Relaxed crystal structures

AgAuF8 (C2/c), relaxed in PBE:
{"group": "C2/c", "cell": {"a": 10.402, "b": 6.194, "c": 10.142, "beta": 95.37}, "sites": [["Ag", "4c", 0.25, 0.25, 0], ["Au", "4e", 0, 1.0037, 0.25], ["F", "8f", 0.9216, 0.77, 0.1335], ["F", "8f", 0.8518, 0, 0.8529], ["F", "8f", 0.6721, 0.9881, 0.0778], ["F", "8f", 0.9214, 0.2179, 0.135]]}

AgAuF8 (C2/m), relaxed in PBE:
{"group": "C2/m", "cell": {"a": 11.019, "b": 5.846, "c": 5.372, "beta": 88.17}, "sites": [["Ag", "2a", 0, 0, 0], ["Au", "2d", 0, 0.5, 0.5], ["F", "4i", 0.1569, 0, 0.1524], ["F", "4i", 0.368, 0, 0.7432], ["F", "8j", 0.0786, 0.2646, 0.6935]]}
